Relaxed structures from a DFT study of P substituting for Al at the Σ5 (310)[001] symmetric tilt grain boundary in CsCl-type IrAl

They can include metastable forms and reference structures, such as a clean host or a free molecule. Learned potentials proposed many of the starting structures, and made any amorphous part.

A slab (Al77Ir78P), relaxed in r2SCAN with the first 24 atoms held:
156
Lattice="8.9808 0 0 0 9.4666 0 0 0 38.58" pbc="T T F"
Al 1.499 7.913 16.852
Al 4.492 7.913 16.852
Al 7.486 7.913 16.852
Al 1.499 1.309 17.515
Al 4.492 1.309 17.515
Al 7.486 1.309 17.515
Ir 0.002 5.98 17.542
Ir 2.995 5.98 17.542
Ir 5.989 5.98 17.542
Al 1.499 4.112 18.808
Al 4.492 4.112 18.808
Al 7.486 4.112 18.808
Ir 0.002 9.014 18.815
Ir 2.995 9.014 18.815
Ir 5.989 9.014 18.815
Al 1.499 1.297 20.113
Al 4.492 1.297 20.113
Al 7.486 1.297 20.113
Ir 0.002 5.979 20.097
Ir 2.995 5.979 20.097
Ir 5.989 5.979 20.097
Al 1.499 7.908 20.777
Al 4.492 7.908 20.777
Al 7.486 7.908 20.777
Al 1.501 4.979 6.418
Al 4.522 5.11 6.468
Al 7.462 5.11 6.471
Ir 3.033 3.307 7.346
Ir 5.992 3.277 7.334
Ir 8.953 3.308 7.35
P 1.5 8.026 7.334
Al 4.499 1.324 8.006
Al 7.481 1.326 8.01
Al 1.503 1.422 8.022
Ir 0.052 6.258 8.098
Ir 2.95 6.26 8.094
Ir 5.99 6.175 8.178
Ir 0.041 9.009 9.032
Ir 2.961 9.01 9.036
Al 1.502 4.296 9.092
Al 4.518 4.272 9.114
Al 7.464 4.272 9.116
Ir 5.99 9.026 9.102
Al 4.486 7.131 9.961
Al 7.495 7.131 9.961
Ir 0 2.329 10.083
Ir 3.002 2.329 10.082
Ir 5.991 2.346 10.088
Al 1.5 7.084 10.066
Al 1.5 0.419 10.932
Al 4.51 0.427 10.944
Al 7.471 0.427 10.943
Ir 3.004 5.189 10.997
Ir 5.99 5.201 11.022
Ir 8.976 5.188 10.997
Al 1.5 3.264 11.92
Al 4.497 3.266 11.929
Al 7.484 3.266 11.929
Ir 3.003 8 11.947
Ir 8.975 8.002 11.945
Ir 5.99 7.992 11.957
Ir 0.003 1.351 12.901
Ir 2.996 1.351 12.9
Ir 5.99 1.354 12.907
Al 1.499 6.109 12.904
Al 4.493 6.111 12.905
Al 7.487 6.111 12.904
Ir 0.004 4.194 13.822
Ir 2.995 4.194 13.822
Ir 5.99 4.195 13.829
Al 1.499 8.909 13.828
Al 4.495 8.911 13.833
Al 7.483 8.911 13.833
Al 1.499 2.302 14.801
Al 4.492 2.303 14.803
Al 7.487 2.303 14.803
Ir 0.002 7.039 14.786
Ir 2.995 7.038 14.787
Ir 5.989 7.036 14.792
Ir 0.002 0.341 15.738
Ir 2.994 0.341 15.738
Ir 5.989 0.34 15.742
Al 1.499 5.126 15.733
Al 4.491 5.125 15.733
Al 7.487 5.125 15.733
Ir 0.003 3.208 16.715
Ir 2.996 3.208 16.715
Ir 5.99 3.208 16.715
Ir 0.002 3.204 20.904
Ir 2.995 3.204 20.904
Ir 5.989 3.204 20.903
Ir 0.002 0.334 21.891
Ir 2.996 0.333 21.892
Ir 5.989 0.332 21.89
Al 1.499 5.123 21.896
Al 4.492 5.122 21.896
Al 7.486 5.122 21.896
Al 1.499 2.298 22.81
Al 4.493 2.298 22.809
Al 7.485 2.298 22.809
Ir 0.001 7.032 22.853
Ir 2.996 7.032 22.854
Ir 5.989 7.031 22.853
Ir 0.002 4.186 23.788
Ir 2.997 4.185 23.788
Ir 5.989 4.185 23.791
Al 1.499 8.892 23.809
Al 4.493 8.892 23.808
Al 7.486 8.892 23.808
Ir 0.001 1.349 24.706
Ir 2.997 1.349 24.706
Ir 5.989 1.348 24.707
Al 1.499 6.102 24.733
Al 4.495 6.102 24.734
Al 7.484 6.102 24.734
Al 1.499 3.265 25.679
Al 4.495 3.264 25.685
Al 7.484 3.264 25.685
Ir 0.002 7.985 25.703
Ir 2.997 7.984 25.703
Ir 5.989 7.985 25.704
Al 1.5 0.424 26.647
Al 7.486 0.424 26.65
Ir 0 5.156 26.601
Ir 2.999 5.156 26.601
Ir 5.989 5.156 26.611
Al 4.494 0.424 26.651
Ir 0.005 2.334 27.52
Ir 2.993 2.334 27.521
Ir 5.99 2.342 27.539
Al 1.499 7.039 27.662
Al 4.495 7.045 27.668
Al 7.484 7.045 27.667
Ir 0.007 8.97 28.482
Ir 2.992 8.969 28.482
Ir 5.99 8.974 28.5
Al 1.5 4.291 28.558
Al 4.495 4.275 28.593
Al 7.486 4.276 28.593
Al 4.486 1.425 29.471
Al 7.495 1.425 29.472
Al 1.5 1.475 29.515
Ir 3.003 6.151 29.476
Ir 5.989 6.169 29.49
Ir 8.975 6.152 29.477
Ir -0.001 3.328 30.315
Ir 3 3.328 30.317
Ir 5.992 3.327 30.378
Al 1.499 7.899 30.522
Al 4.467 7.962 30.548
Al 7.516 7.963 30.549
Ir 0.054 0.405 31.202
Ir 2.952 0.403 31.2
Ir 5.992 0.422 31.241
Al 4.446 2.228 32.039
Al 7.536 2.227 32.04

A slab (Al77Ir78P), relaxed in r2SCAN with the first 24 atoms held:
156
Lattice="8.9808 0 0 0 9.4666 0 0 0 38.58" pbc="T T F"
Al 1.499 7.913 16.852
Al 4.492 7.913 16.852
Al 7.486 7.913 16.852
Al 1.499 1.309 17.515
Al 4.492 1.309 17.515
Al 7.486 1.309 17.515
Ir 0.002 5.98 17.542
Ir 2.995 5.98 17.542
Ir 5.989 5.98 17.542
Al 1.499 4.112 18.808
Al 4.492 4.112 18.808
Al 7.486 4.112 18.808
Ir 0.002 9.014 18.815
Ir 2.995 9.014 18.815
Ir 5.989 9.014 18.815
Al 1.499 1.297 20.113
Al 4.492 1.297 20.113
Al 7.486 1.297 20.113
Ir 0.002 5.979 20.097
Ir 2.995 5.979 20.097
Ir 5.989 5.979 20.097
Al 1.499 7.908 20.777
Al 4.492 7.908 20.777
Al 7.486 7.908 20.777
Al 1.501 5.065 6.49
Al 4.495 5.065 6.49
Al 7.488 5.065 6.49
Ir 0.005 3.241 7.344
Ir 2.999 3.241 7.344
Ir 5.993 3.241 7.344
Al 1.501 1.297 8.037
Al 4.494 1.297 8.037
Al 7.488 1.297 8.037
Ir 0.003 6.147 8.191
Ir 2.997 6.147 8.191
Ir 5.991 6.147 8.191
Al 1.5 4.261 9.109
Al 4.494 4.261 9.109
Al 7.488 4.261 9.109
Ir 0.002 8.995 9.114
Ir 2.995 8.995 9.114
Ir 5.989 8.995 9.114
Al 1.5 7.113 9.977
Al 4.493 7.113 9.977
Al 7.487 7.113 9.977
Ir 0.004 2.336 10.098
Ir 2.997 2.336 10.098
Ir 5.991 2.336 10.098
Al 1.5 0.414 10.931
Al 4.493 0.414 10.931
Al 7.487 0.414 10.931
Ir 0.003 5.187 11.027
Ir 2.997 5.187 11.027
Ir 5.99 5.187 11.027
Al 1.5 3.263 11.929
Al 4.493 3.263 11.929
Al 7.487 3.263 11.929
Ir 0.003 7.99 11.964
Ir 2.996 7.99 11.964
Ir 5.99 7.99 11.965
Ir 0.003 1.346 12.907
Ir 2.996 1.346 12.907
Ir 5.99 1.346 12.907
Al 1.499 6.108 12.904
Al 4.493 6.107 12.904
Al 7.487 6.107 12.904
Ir 0.003 4.191 13.833
Ir 2.996 4.191 13.833
Ir 5.99 4.191 13.834
Al 1.499 8.906 13.83
Al 4.493 8.906 13.83
Al 7.486 8.906 13.83
Al 1.499 2.299 14.8
Al 4.493 2.299 14.8
Al 7.487 2.299 14.8
Ir 0.002 7.036 14.795
Ir 2.996 7.036 14.795
Ir 5.989 7.036 14.795
Ir 0.002 0.339 15.743
Ir 2.996 0.338 15.743
Ir 5.989 0.338 15.744
Al 1.499 5.124 15.733
Al 4.492 5.124 15.734
Al 7.486 5.124 15.734
Ir 0.002 3.208 16.715
Ir 2.996 3.208 16.715
Ir 5.99 3.208 16.716
Ir 0.002 3.203 20.904
Ir 2.995 3.203 20.905
Ir 5.989 3.203 20.904
Ir 0.002 0.331 21.888
Ir 2.996 0.331 21.889
Ir 5.989 0.331 21.889
Al 1.499 5.122 21.897
Al 4.491 5.121 21.896
Al 7.487 5.121 21.896
Al 1.499 2.298 22.81
Al 4.493 2.297 22.81
Al 7.486 2.297 22.809
Ir 0.001 7.029 22.857
Ir 2.997 7.029 22.857
Ir 5.989 7.028 22.855
Ir 0.002 4.186 23.796
Ir 2.996 4.186 23.796
Ir 5.989 4.185 23.792
Al 1.499 8.892 23.802
Al 4.495 8.892 23.802
Al 7.483 8.892 23.802
Ir 0.001 1.347 24.708
Ir 2.997 1.347 24.708
Ir 5.989 1.347 24.709
Al 1.499 6.095 24.736
Al 4.496 6.096 24.741
Al 7.483 6.096 24.741
Al 1.499 3.261 25.682
Al 4.499 3.261 25.683
Al 7.48 3.261 25.683
Ir 3.001 7.985 25.698
Ir 5.989 7.983 25.705
Ir 8.978 7.985 25.698
Al 1.5 0.429 26.639
Al 4.492 0.427 26.647
Al 7.488 0.427 26.647
Ir 3 5.148 26.628
Ir 5.99 5.147 26.622
Ir 8.979 5.148 26.628
Ir 3.001 2.346 27.534
Ir 5.991 2.34 27.543
Ir 8.979 2.347 27.534
Al 1.5 7.035 27.587
Al 4.49 7.036 27.662
Al 7.491 7.036 27.662
Ir 0.024 8.958 28.493
Ir 2.977 8.956 28.492
Ir 5.991 8.967 28.489
Al 1.5 4.295 28.62
Al 4.475 4.294 28.631
Al 7.505 4.293 28.63
Al 1.5 1.461 29.427
Al 4.489 1.401 29.471
Al 7.492 1.401 29.472
Ir 5.991 6.157 29.476
Ir 0.066 6.251 29.508
Ir 2.934 6.251 29.509
Ir 0.004 3.271 30.389
Ir 2.995 3.272 30.389
Ir 5.99 3.278 30.381
P 1.498 7.941 30.512
Al 4.562 7.922 30.556
Al 7.42 7.923 30.556
Ir 0.084 0.321 31.196
Ir 2.92 0.322 31.195
Ir 5.991 0.402 31.256
Al 1.501 2.212 32.095
Al 4.463 2.191 32.084
Al 7.518 2.191 32.084
